Relaxed crystal structures

YSc3O6 (Ia-3), relaxed in PBEsol:
{"group": "Ia-3", "cell": {"a": 9.98}, "sites": [["Y", "8b", 0.25, 0.25, 0.25], ["Sc", "24d", 0.9691, 0, 0.25], ["O", "48e", 0.3982, 0.1477, 0.3818]]}

Y3AlO6 (Cmc21), relaxed in r2SCAN:
{"group": "Cmc2_1", "cell": {"a": 8.818, "b": 11.051, "c": 5.355}, "sites": [["Y", "4a", 0, 0.1032, 0], ["Y", "8b", 0.1927, 0.3941, 0.0447], ["Al", "4a", 0, 0.3056, 0.5813], ["O", "4a", 0, 0.2864, 0.2539], ["O", "4a", 0, 0.4548, 0.7065], ["O", "8b", 0.153, 0.238, 0.7453], ["O", "8b", 0.1605, 0.0157, 0.2738]]}

Y3GaO6 (Cmc21), relaxed in r2SCAN:
{"group": "Cmc2_1", "cell": {"a": 8.845, "b": 11.095, "c": 5.403}, "sites": [["Y", "4a", 0, 0.1023, 0], ["Y", "8b", 0.1933, 0.3946, 0.0466], ["Ga", "4a", 0, 0.3068, 0.5785], ["O", "4a", 0, 0.2849, 0.2419], ["O", "4a", 0, 0.4601, 0.7219], ["O", "8b", 0.1575, 0.2361, 0.7564], ["O", "8b", 0.1604, 0.0166, 0.2742]]}

YIn(BO3)2 (R-3), relaxed in r2SCAN:
{"group": "R-3", "cell": {"a": 4.903, "c": 16.107}, "sites": [["Y", "3a", 0, 0, 0], ["In", "3b", 0, 0, 0.5], ["B", "6c", 0, 0, 0.245], ["O", "18f", 0.0096, 0.2855, 0.2469]]}
